Relaxed surfaces of Sr5Ta6O20 (P-1)

Miller indices refer to the conventional cell with roughly a = 7.8 Å, b = 5.7 Å, c = 19.3 Å, alpha = 95.6°, beta = 84.2°, gamma = 90.0°. A slab's termination, or an adsorbate's site, needn't be the most stable one. Unless it was free, the lattice is the bulk crystal's, which may come from another functional.

A (012) slab (120 O, 30 Sr and 36 Ta atoms), relaxed in r2SCAN+rVV10 with the first 84 atoms held:
186
Lattice="7.8534 0 0 1.9621 23.5648 0 0 0 30.4904" pbc="T T F"
O 3.807 9.214 12.187
O 7.981 9.185 12.162
Sr 7.848 11.861 12.315
O 1.614 19.122 12.301
O 6.235 19.113 12.302
Sr 7.851 21.332 12.359
Sr 3.919 11.762 12.524
Sr 3.927 16.773 12.607
Sr 7.846 16.878 12.682
O 4.159 5.396 12.812
O 7.618 5.406 12.803
O 2.198 14.874 13.086
O 5.657 14.883 13.077
Sr 1.97 3.402 13.207
Sr 5.889 3.506 13.282
Sr 5.897 8.518 13.365
Sr 3.927 22.513 13.53
O 0.349 1.158 13.588
O 3.581 1.166 13.588
Sr 1.968 8.419 13.574
O 1.835 11.095 13.727
O 6.009 11.066 13.702
O 3.924 19.218 13.9
Ta 1.984 19.129 14.208
Ta 5.856 19.13 14.207
O 1.788 21.135 14.276
O 6.064 21.134 14.275
O 2.079 17.199 14.386
O 5.771 17.201 14.391
O 7.852 18.919 14.492
O 1.967 5.632 14.551
O 4.022 7.56 14.637
O 7.764 7.568 14.632
O 7.853 15.373 14.748
O 3.831 3.585 14.901
O 7.95 3.583 14.883
Ta 7.861 5.739 14.93
Ta 3.927 5.751 14.939
Ta 1.975 15.206 14.935
Ta 5.876 15.204 14.93
O 5.891 5.406 15.001
O 5.89 1.735 15.199
O 3.926 15.26 15.292
O 3.926 11.589 15.49
Ta 3.94 1.791 15.561
Ta 7.841 1.789 15.555
Ta 5.89 11.244 15.551
Ta 1.955 11.256 15.56
O 1.866 13.411 15.607
O 5.986 13.409 15.589
O 1.963 1.622 15.742
O 2.052 9.427 15.859
O 5.794 9.434 15.854
O 7.85 11.363 15.939
O 3.927 21.64 15.998
O 6.007 23.359 16.1
O 9.699 23.361 16.104
O 2.137 19.425 16.214
O 5.714 19.426 16.215
Ta 1.941 21.43 16.282
Ta 5.922 21.429 16.284
O 7.855 21.342 16.59
O 3.808 5.929 16.788
O 7.981 5.9 16.763
Sr 7.849 8.576 16.916
O 1.614 15.837 16.902
O 6.236 15.828 16.903
Sr 7.851 18.046 16.96
Sr 3.92 8.477 17.125
Sr 3.927 13.488 17.208
Sr 7.847 13.593 17.283
O 4.16 2.111 17.413
O 7.618 2.121 17.404
O 2.199 11.589 17.688
O 5.657 11.598 17.679
Sr 1.97 0.117 17.808
Sr 5.889 0.221 17.883
Sr 5.897 5.233 17.966
Sr 3.927 19.228 18.131
Sr 1.968 5.134 18.176
O 2.312 21.438 18.189
O 5.543 21.446 18.189
O 1.835 7.81 18.329
O 6.009 7.781 18.303
O 6.275 22.116 7.83
O 9.425 22.117 7.828
Sr 5.891 0.435 7.975
Sr 3.919 20.005 8.222
Sr 7.851 20.075 8.23
O 2.046 18.481 8.453
O 5.798 18.492 8.456
Sr 5.88 11.835 8.96
Sr 1.981 11.546 9.112
O 1.837 13.979 9.054
O 6.019 14.187 9.055
O 4.065 10.299 9.297
O 3.922 22.395 9.343
O 7.726 10.387 9.404
O 7.578 0.75 9.692
O 4.2 0.751 9.691
Ta 2.012 22.308 9.665
Ta 5.83 22.316 9.663
O 2.132 20.454 10.041
O 7.85 22.12 9.98
O 3.84 6.82 10.148
O 7.939 6.812 10.13
O 1.966 8.863 10.117
O 5.71 20.462 10.053
O 7.848 18.613 10.24
Ta 1.955 18.411 10.31
Ta 5.885 18.432 10.314
Ta 3.923 8.748 10.389
Ta 7.864 8.748 10.385
O 5.891 8.612 10.53
O 5.888 4.974 10.593
O 3.921 18.41 10.608
Ta 1.958 14.459 10.795
Ta 5.893 14.516 10.826
O 1.848 16.56 10.884
O 5.992 16.59 10.93
O 1.964 4.946 10.979
Ta 3.961 5.08 11.029
Ta 7.818 5.081 11.022
O 3.915 14.696 10.954
O 2.059 12.544 11.233
O 5.787 12.586 11.18
O 7.859 14.474 11.31
O 3.997 3.17 11.379
O 7.783 3.171 11.379
O 1.964 1.369 11.462
Ta 3.935 1.126 11.642
Ta 7.863 1.127 11.637
O 2.121 22.751 11.7
O 5.731 22.754 11.701
O 5.891 1.246 11.969
O 3.925 15.749 18.521
Ta 5.882 15.868 18.849
O 1.804 17.808 18.791
O 6.047 17.806 18.789
Ta 1.954 15.868 18.853
O 7.852 15.625 19.028
O 2.033 13.824 19.111
O 5.819 13.825 19.112
O 1.958 2.52 19.181
O 4.029 4.408 19.31
O 7.757 4.451 19.258
O 5.901 2.299 19.537
Ta 1.998 11.913 19.468
Ta 5.856 11.915 19.461
O 7.852 12.049 19.512
O 0.115 0.434 19.606
O 3.825 0.404 19.561
Ta 3.923 2.479 19.664
Ta 7.858 2.536 19.695
O 3.928 12.021 19.897
O 7.858 22.149 19.883
O 3.925 8.383 19.96
Ta 1.953 8.246 20.105
Ta 5.893 8.246 20.101
Ta 1.97 22.149 20.181
Ta 5.893 22.127 20.176
O 5.976 10.175 20.342
O 3.93 21.947 20.251
O 7.85 8.132 20.373
O 1.877 10.182 20.36
O 1.793 20.105 20.449
O 6.068 20.098 20.437
O 3.929 18.44 20.511
O 2.238 16.245 20.798
O 5.616 16.244 20.799
Ta 5.949 18.243 20.827
Ta 1.913 18.251 20.825
O 2.09 6.608 21.087
O 7.856 18.164 21.148
O 5.751 6.696 21.193
O 3.797 2.808 21.435
O 7.979 3.016 21.436
Sr 7.835 5.449 21.379
Sr 3.937 5.16 21.53
O 1.879 22.078 22.037
O 5.98 22.068 22.034
Sr 3.927 20.484 22.26
Sr 7.859 20.555 22.269
Sr 3.925 16.56 22.516
O 2.353 18.443 22.662
O 5.503 18.444 22.661

A (-211) slab (160 O, 40 Sr and 48 Ta atoms), relaxed in r2SCAN+rVV10 with the first 96 atoms held:
248
Lattice="13.7672 0 0 -5.4829 20.1551 0 0 0 27.6975" pbc="T T F"
O 5.822 3.912 11.567
O 12.607 3.872 11.729
Ta 3.672 16.744 11.729
O 2.758 11.137 11.794
Ta -3.244 16.73 11.771
O 2.649 18.479 11.794
Sr 1.281 7.095 11.908
O 0.354 9.494 11.864
O 4.767 15.149 11.891
Sr 8.35 7.093 12.047
Sr 0.252 17.413 11.991
Sr 10.501 2.546 12.144
O 7.1 9.468 12.071
O -2.248 15.093 12.077
Ta 0.199 2.598 12.169
Ta 7.066 2.587 12.186
Sr 3.613 2.667 12.189
Sr 9.478 13.521 12.439
Ta 6.025 13.601 12.442
Ta -0.876 13.59 12.459
Sr 2.59 13.642 12.485
O 1.572 1.095 12.552
O 5.991 6.72 12.558
Sr 4.74 9.095 12.582
Sr 7.356 18.93 12.638
O 8.324 1.039 12.738
Sr -1.957 9.093 12.72
O 10.333 5.051 12.835
O -1.03 6.694 12.765
O 4.959 17.864 12.835
O 0.484 12.316 12.9
Ta -2.915 19.613 12.858
Ta 3.936 19.6 12.9
O 1.41 3.693 13.126
O 3.856 5.037 13.131
Ta 1.437 10.378 13.093
Ta 8.317 10.391 13.103
O 7.269 12.277 13.062
O 9.174 16.193 13.085
O -2.124 17.777 13.108
O 9.445 8.935 13.332
O 0.35 15.038 13.362
O 5.74 1.901 13.493
O 8.016 3.58 13.486
O 2.449 8.893 13.473
O 2.83 16.175 13.471
O 10.901 0.327 13.793
O 13.041 2.025 13.837
O 4.694 13.172 13.86
O 6.833 14.87 13.905
O 1.518 6.304 14.225
O 9.719 11.617 14.211
O -1.773 13.296 14.204
O -4.345 19.177 14.227
O 3.617 0.159 14.335
O 8.29 6.262 14.365
O 10.466 2.92 14.636
Ta 2.53 4.818 14.605
Ta 9.417 4.805 14.594
O 0.111 10.16 14.567
O 2.557 11.503 14.571
O 0.608 17.574 14.589
O 3.077 19.159 14.613
O 3.483 2.88 14.797
Ta 1.399 15.738 14.84
Ta 8.316 15.752 14.798
O 4.998 8.502 14.933
O 7.402 10.145 14.863
O 7.292 17.488 14.863
Sr 5.924 6.103 14.977
O 9.41 14.157 14.96
Sr -0.773 6.101 15.115
O -2.024 8.476 15.139
O 2.395 14.101 15.145
Sr 4.896 16.422 15.059
Sr 1.377 1.555 15.213
Ta 4.843 1.606 15.238
Ta 11.709 1.595 15.255
Sr 8.256 1.675 15.258
Sr 0.355 12.53 15.508
Ta -3.098 12.61 15.511
Ta 3.768 12.599 15.528
O 6.216 0.103 15.621
O 10.634 5.729 15.627
Sr 7.234 12.65 15.554
Sr 9.384 8.103 15.651
Sr -1.768 17.938 15.707
O 12.968 0.048 15.807
O 3.613 5.702 15.834
Sr 2.686 8.102 15.789
O 1.209 4.06 15.904
O -4.164 16.872 15.904
Ta 1.728 18.622 15.927
O 5.128 11.324 15.969
Ta 8.579 18.608 15.968
O -1.855 11.285 16.131
O 6.09 7.514 7.496
O -1.161 7.116 7.72
O 3.8 4.112 7.884
O -2.433 16.874 7.916
O 2.887 15.207 8.088
O 5.709 0.917 8.226
O 1.009 4.644 8.221
O 8.364 2.229 8.303
O 8.127 4.96 8.316
O 0.51 13.478 8.27
O 5.369 19.292 8.336
O 7.248 13.732 8.456
O 7.293 16.465 8.528
O 13.143 0.828 8.627
Ta 0.241 6.399 8.615
O 4.85 11.885 8.578
Sr 5.948 3.215 8.678
Ta 7.064 6.574 8.667
Sr 3.821 8.208 8.832
O -1.97 12.072 8.777
O 0.217 16.189 8.806
O -2.001 19.403 8.789
Sr 10.571 8.271 8.875
O 9.36 10.478 8.883
Sr 4.864 14.191 8.913
Ta -1.04 17.589 8.86
O 2.399 10.386 9.004
Sr -1.725 14.39 8.971
Sr -4.261 18.528 9.01
Sr -0.907 3.378 9.13
O 1.534 7.56 9.079
Ta 6.025 17.717 9.088
Ta 9.259 3.563 9.182
Ta 2.602 3.69 9.162
Ta 1.573 14.64 9.195
O 10.738 2.106 9.373
Sr 2.535 20.137 9.522
O 8.158 7.706 9.572
Ta 8.274 14.718 9.551
Ta 4.762 0.398 9.703
Ta 11.735 0.497 9.728
O 3.643 2.108 9.678
Sr 7.022 10.881 9.744
Sr 0.212 11.371 9.738
O 10.779 4.684 9.803
O 5.749 5.91 9.8
O 9.679 13.52 9.813
O 0.341 18.864 9.788
Ta 3.68 11.326 9.911
Ta 10.573 11.368 9.973
O 2.74 13.215 10.005
O 4.625 16.946 9.956
O -4.258 16.258 10.168
O -0.504 5.964 10.262
O 4.83 9.818 10.258
O -2.155 9.867 10.348
O 7.069 18.692 10.25
O 1.06 2.868 10.408
O 3.189 4.722 10.54
O -1.721 17.14 10.519
O 6.331 1.388 10.733
O 8.477 3.309 10.826
O 0.042 14.053 10.823
O 2.206 15.904 10.868
O 10.666 7.214 11.061
O 5.273 12.536 11.135
O 4.72 20.137 11.091
O 3.695 7.252 11.197
O 7.397 14.46 11.175
O 12.651 1.173 11.283
O 9.142 11.237 11.524
O -4.03 18.571 11.502
O 3.894 0.022 11.566
Ta 4.759 5.777 11.584
Ta 11.665 5.75 11.564
O -2.105 12.413 11.581
O 6.072 2.784 16.117
Ta -0.791 9.42 16.114
Ta 6.069 9.446 16.134
O 0.073 15.174 16.132
O 8.592 3.959 16.174
O 2.514 16.781 16.195
O 5.084 14.023 16.414
O 10.338 0.736 16.522
O 0.272 7.944 16.5
O 12.461 2.66 16.562
O 7.068 7.983 16.636
O 7.532 15.214 16.606
O -3.722 19.448 16.83
O 3.925 1.144 16.875
O 9.258 11.887 16.871
O -2.364 13.808 16.964
O 0.778 10.474 17.157
O 0.205 18.212 17.179
O 6.123 5.33 17.349
O 2.908 12.328 17.289
O -0.862 5.378 17.44
O 4.472 9.232 17.435
O 5.182 16.66 17.447
O 2.742 19.094 17.53
O 1.227 1.981 17.693
Ta 7.162 3.829 17.725
O 7.626 18.405 17.742
Ta 0.287 3.87 17.787
O 8.055 1.676 17.884
O -1.782 9.286 17.897
O 6.955 10.512 17.894
O -1.856 16.488 17.909
Sr 3.755 3.826 17.959
Sr 10.712 4.316 17.954
O 0.324 13.089 18.02
Ta 6 14.699 17.97
Ta -0.795 14.799 17.994
Ta 9.46 0.479 18.147
O 9.577 7.49 18.126
Sr -4.051 15.214 18.175
O 6.997 13.09 18.324
Ta 2.394 0.556 18.502
Ta 1.365 11.507 18.536
Ta 8.476 11.633 18.516
O 2.434 7.636 18.619
Sr 4.874 11.819 18.568
Ta 6.226 17.634 18.61
Sr 5.693 0.806 18.727
O 1.568 4.81 18.694
Sr 2.745 16.823 18.687
Sr 12.871 1.006 18.784
O 8.374 4.719 18.815
Sr 7.163 6.925 18.822
Ta -0.475 17.763 18.838
O 5.937 3.124 18.92
Sr 0.146 6.989 18.866
O 0.486 15.949 18.908
O -1.733 19.162 18.892
Ta 10.671 8.622 19.031
Sr -1.981 11.982 19.019
O -0.882 3.312 19.119
Ta 3.726 8.797 19.082
O 4.591 14.368 19.071
O 10.487 1.465 19.242
O 4.958 18.887 19.17
O 3.457 1.718 19.427
O 9.607 10.236 19.381
O 9.37 12.967 19.394
O 6.883 16.06 19.361
O 2.958 10.553 19.476
O -1.741 14.279 19.471
O -4.403 20.144 19.61
O 0.167 11.084 19.814
O 0.917 18.478 19.781
O 5.128 8.08 19.977
O 11.645 7.682 20.202

A (21-2) slab (160 O, 40 Sr and 48 Ta atoms), relaxed in r2SCAN+rVV10 with the first 98 atoms held:
248
Lattice="13.7664 0 0 -6.2076 20.3157 0 0 0 27.8741" pbc="T T F"
O 1.034 10.178 11.629
O 7.875 3.121 11.815
O 3.896 17.304 11.793
O 7.508 10.343 11.869
Ta -0.32 4.672 11.985
Ta 6.593 4.687 12.028
O 9.855 12.017 11.974
Sr 8.857 14.307 12.016
O 1.053 0.268 12.091
O 3.07 12.065 12.122
Sr 1.785 14.388 12.124
Sr 3.169 3.992 12.217
O 5.111 5.932 12.194
O -2.73 17.431 12.163
Ta 2.936 18.874 12.233
Sr 6.362 18.934 12.233
Sr -0.517 18.814 12.281
Ta -3.935 18.886 12.253
Sr 7.749 7.885 12.548
O 8.328 0.452 12.635
Sr 10.27 2.391 12.613
Sr 0.87 7.766 12.596
Ta 4.295 7.826 12.596
Ta 11.166 7.813 12.576
O -1.38 6.115 12.738
O 9.962 9.269 12.666
Sr 5.446 12.312 12.705
O 4.162 14.634 12.707
Ta -0.007 1.712 12.845
Ta 6.846 1.697 12.801
Sr -1.626 12.393 12.813
O -2.623 14.683 12.856
O 5.564 3.262 13.015
O 3.335 9.396 13.037
O -0.276 16.356 12.961
Ta 8.837 11.047 13.186
Ta 1.95 11.059 13.175
O 6.197 16.522 13.201
O 12.647 3.356 13.286
O 1.103 5.149 13.332
O 0.731 12.442 13.435
O -5.303 18.145 13.378
O 1.701 18.184 13.524
O 7.758 12.472 13.637
O 4.265 19.393 13.623
O 7.448 5.368 13.653
O 9.789 6.857 13.789
O -3.035 19.7 13.822
O 5.754 0.531 13.903
O 3.042 6.916 13.971
O 12.773 0.59 14.085
O 5.623 8.063 14.052
O 1.347 2.079 14.221
O 8.597 15.292 14.237
O -1.677 8.37 14.251
O 0.887 9.58 14.35
O 1.857 15.321 14.439
O 7.693 2.299 14.542
O 7.891 9.618 14.496
O 9.916 4.092 14.588
O 10.157 11.241 14.673
Ta 0.639 16.704 14.699
Ta 7.517 16.717 14.688
O -0.747 18.367 14.837
O 3.232 4.185 14.859
O 2.864 11.407 14.914
Ta 8.803 5.736 15.029
O 5.211 13.081 15.018
O 10.176 1.332 15.136
Ta 1.95 5.751 15.073
Sr 4.214 15.371 15.061
O 0.468 6.996 15.239
O -1.574 13.129 15.167
Sr -2.858 15.451 15.169
O 6.393 18.494 15.208
Sr -1.474 5.056 15.261
Sr -5.161 19.878 15.326
Ta -1.707 19.938 15.278
Sr 1.718 19.998 15.278
Ta 5.188 19.95 15.298
Sr 9.993 8.83 15.641
Ta -0.348 8.89 15.641
Sr 3.106 8.949 15.593
Ta 6.523 8.877 15.621
O 3.685 1.515 15.68
Sr 5.626 3.455 15.657
O 5.318 10.333 15.711
Ta 2.203 2.761 15.846
O 7.743 7.179 15.783
Sr 0.803 13.376 15.75
O -0.482 15.698 15.752
Ta 9.116 2.776 15.889
Sr 7.497 13.457 15.858
O 6.5 15.747 15.9
O -4.919 17.42 16.005
O 0.921 4.326 16.059
O -1.308 10.46 16.082
O 1.554 17.586 16.245
O 4.777 4.773 7.545
O 3.981 13.836 7.633
Sr 5.468 7.123 7.848
O -2.513 14.376 7.824
O 6.335 17.368 7.871
O -1.226 4.887 8.18
O 4.358 20.197 8.211
O 7.523 5.962 8.31
O 3.056 7.229 8.26
O 2.086 16.678 8.285
O -4.668 16.847 8.283
O 9.94 7.704 8.388
O -0.259 18.975 8.442
O 5.281 2.122 8.599
O 3.176 0.183 8.666
O 5.322 9.321 8.736
Ta 3.004 14.906 8.677
Ta -3.913 15.109 8.711
O 12.476 2.091 8.809
O -1.577 9.433 8.816
Ta 4.39 3.845 9.004
O 0.88 11.048 9.015
Sr -0.541 13.074 9.008
Sr 6.313 13.088 8.988
Sr 4.299 18.007 9.013
Ta 11.475 3.804 9.118
O 9.876 4.864 9.071
O 7.724 11.004 9.069
Sr -2.718 18.195 9.132
Sr 7.901 3.469 9.228
Sr -1.595 7.09 9.222
O 8.554 13.965 9.219
Ta 7.483 17.833 9.183
Ta 0.721 17.727 9.255
Ta 8.807 6.718 9.414
O 6.812 19.601 9.466
Ta 11.272 0.748 9.628
O 1.744 13.979 9.571
Sr 0.954 1.232 9.716
O 2.903 4.85 9.73
Ta 2.059 6.718 9.665
O 0.811 8.167 9.657
O 10.067 2.212 9.814
Ta 4.403 0.918 9.866
Sr 9.971 10.002 9.853
Sr 3.145 10.309 9.944
O 4.251 15.448 9.929
O 7.837 8.323 10.028
Ta 6.528 9.949 10.018
Ta -0.298 10.011 10.024
O -0.66 16.878 10.135
O 5.7 4.228 10.244
O -3.126 15.555 10.341
O 3.337 2.333 10.361
O 5.328 11.433 10.402
O 6.474 17.033 10.539
O -4.752 18.391 10.517
O 0.478 5.729 10.597
O -1.403 11.45 10.558
O 1.588 18.555 10.662
O 11.909 4.188 10.868
O 4.161 19.755 10.87
O 7.826 5.687 11.012
O 10.257 7.107 11.018
O -2.424 19.774 11.084
O 5.985 0.971 11.168
O 2.916 7.347 11.199
O -0.588 14.254 11.15
O 6.448 14.266 11.291
O 5.406 8.652 11.37
O 12.377 1.188 11.458
O 0.781 3.033 11.534
O -1.256 8.629 11.481
Ta -1.622 15.678 11.72
Ta 5.304 15.671 11.712
Ta -2.716 12.092 16.162
Ta 4.21 12.085 16.154
O 8.015 4.415 16.34
O 10.185 6.259 16.416
O 3.844 19.135 16.394
O -2.817 19.112 16.504
O -3.859 13.497 16.583
O 5.88 0.101 16.675
O 2.811 6.476 16.706
O 3.177 13.509 16.724
O 5.012 7.989 16.79
O 12.306 0.34 16.856
O 0.97 1.761 16.862
O 10.653 3.26 17.006
O -1.573 8.009 17.004
O 1 9.208 17.212
O 8.318 1.719 17.277
O 9.88 10.73 17.335
O 3.992 16.313 17.316
O 7.34 9.372 17.357
O 5.459 5.115 17.513
O 5.714 12.209 17.533
O -2.739 16.33 17.472
O 3.096 3.22 17.63
O 3.248 10.886 17.739
O -5.248 19.44 17.846
O -1.663 12.315 17.946
Sr -0.557 17.454 17.93
Ta -3.94 17.814 17.856
Ta 2.886 17.752 17.851
Ta 4.393 6.53 18.008
Sr 6.383 17.761 18.021
O 5.893 2.598 18.144
O -1.271 5.235 18.061
Ta 6.737 0.729 18.209
Sr 7.841 6.215 18.158
Ta 11.29 6.7 18.246
O 1.777 19.597 18.217
O 0.844 13.785 18.303
O 9.543 8.162 18.408
Ta -0.011 0.73 18.46
Sr 0.895 3.979 18.646
Ta 1.867 10.036 18.619
Sr 10.39 0.358 18.652
Sr 5.306 9.568 18.742
Ta 8.872 9.93 18.691
O 7.801 13.798 18.656
O 12.687 2.583 18.803
Ta 11.087 3.643 18.756
O 8.631 16.759 18.805
Ta 4.406 3.602 18.87
Sr -1.711 9.756 18.861
Sr -3.724 14.676 18.886
Sr 3.129 14.689 18.866
O 1.708 16.715 18.859
O 10.087 5.357 19.066
O 4.165 18.33 19.059
O -2.734 18.442 19.138
O 5.619 7.265 19.208
Ta 6.501 12.654 19.163
Ta -0.416 12.858 19.197
O 3.515 5.326 19.275
O 2.847 8.788 19.432
O 6.414 20.059 19.486
O 5.74 0.219 19.615
O 1.273 1.486 19.565
O 7.256 10.916 19.591
O 0.503 11.085 19.589
O 10.022 2.56 19.694
O -1.77 7.567 19.663
Sr 3.328 0.325 20.026
O 10.019 10.396 20.003
O 5.101 13.388 20.05
O -1.393 13.928 20.241
O 4.019 2.674 20.329

A (101) slab (80 O, 20 Sr and 24 Ta atoms), relaxed in r2SCAN+rVV10:
124
Lattice="5.6535 0 0 2.3859 20.0626 0 0 0 30.1591" pbc="T T F"
O 2.943 17.328 7.058
O 3.146 10.322 7.662
O 6.508 15.086 7.88
Sr 5.327 2.042 8.123
O 2.859 1.979 8.233
Sr 5.107 8.83 8.238
Ta 2.475 16.052 8.175
O 0.971 6.821 8.633
O 3.936 14.959 8.602
O 4.02 6.678 9.012
O 7.055 12.578 8.954
Ta 5.54 13.671 8.997
O 7.23 19.818 9.064
O 1.161 4.025 9.155
Ta 2.682 10.874 9.315
O 4.202 12.412 9.343
Ta 5.478 5.631 9.408
O 4.208 3.907 9.605
O 1.172 9.782 9.678
Sr 5.439 17.905 9.741
Ta 2.565 2.85 9.804
O 2.15 16.838 9.859
O 3.877 9.679 10.159
O 0.931 1.634 10.256
Sr 2.392 7.686 10.544
O 5.778 14.339 10.688
Ta 5.324 0.236 10.764
Sr 2.673 14.093 10.797
O 3.801 1.481 10.918
O 3.641 18.983 11.071
O 5.798 5.903 11.223
O 2.378 11.762 11.484
O 6.748 18.762 11.636
O 4.201 16.279 11.715
Sr 5.585 10.354 11.789
Sr 5.384 3.375 11.885
O 2.318 3.584 11.852
Ta 2.665 17.448 11.912
O 7.075 16.062 12.357
O 3.914 7.77 12.46
O 0.987 8.209 12.581
Ta 5.449 14.858 12.74
O 0.136 0.9 12.759
O 3.915 13.718 12.838
Sr 2.623 0.183 12.995
Ta 5.409 6.892 13.018
O 6.768 13.606 13.213
O 4.238 5.061 13.375
Ta 2.612 11.98 13.37
Ta 2.585 4.122 13.663
O 1.349 5.543 13.669
O 4.007 10.791 13.666
O 3.012 17.931 13.695
O 3.84 2.404 13.937
O 6.929 10.84 13.89
O 0.994 2.944 14.286
Sr 2.674 8.715 14.419
O 5.161 15.639 14.424
Ta 5.415 1.453 14.561
Sr 2.594 15.27 14.565
O 5.157 7.239 14.906
O 6.765 19.837 14.939
O 1.274 0.226 15.22
O 2.882 12.824 15.253
Sr 5.445 4.793 15.594
Ta 2.625 18.61 15.598
O 2.879 4.423 15.735
Sr 5.366 11.348 15.741
O 7.045 17.119 15.873
O 4.199 17.659 16.222
O 1.111 9.222 16.269
O 5.028 2.131 16.464
O 4.033 9.272 16.493
O 6.69 14.52 16.49
Ta 5.455 15.941 16.496
Ta 5.428 8.082 16.789
O 3.802 15.002 16.784
O 1.272 6.457 16.946
Ta 2.63 13.171 17.141
Sr 5.416 19.88 17.164
O 4.125 6.345 17.321
Ta 2.591 5.205 17.419
O 7.904 19.163 17.4
O 7.052 11.854 17.578
O 4.126 12.293 17.699
O 0.965 4 17.802
Ta 5.374 2.614 18.247
O 5.722 16.479 18.307
Sr 2.655 16.688 18.274
O 3.838 3.784 18.444
Sr 2.455 9.709 18.37
O 1.292 1.301 18.523
O 5.662 8.301 18.675
O 2.242 14.159 18.936
O 4.399 1.079 19.088
O 4.239 18.582 19.241
Sr 5.366 5.97 19.362
Ta 2.715 19.826 19.395
O 2.261 5.724 19.471
Sr 5.647 12.377 19.615
O 7.108 18.429 19.903
O 4.162 10.384 20
O 5.889 3.225 20.3
Sr 2.601 2.158 20.418
Ta 5.474 17.212 20.355
O 6.868 10.281 20.481
O 3.832 16.156 20.554
O 3.838 7.651 20.816
Ta 5.358 9.189 20.844
Ta 2.561 14.432 20.751
O 6.879 16.038 21.004
O 0.81 0.244 21.095
O 4.02 13.385 21.147
Ta 2.5 6.392 21.163
O 0.985 7.485 21.205
O 7.069 13.241 21.526
O 4.103 5.103 21.557
Sr 2.932 11.233 21.922
O 5.18 18.083 21.926
Ta 5.564 4.011 21.984
Sr 2.713 18.02 22.036
O 1.531 4.977 22.279
O 4.893 9.74 22.497
O 5.096 2.735 23.101
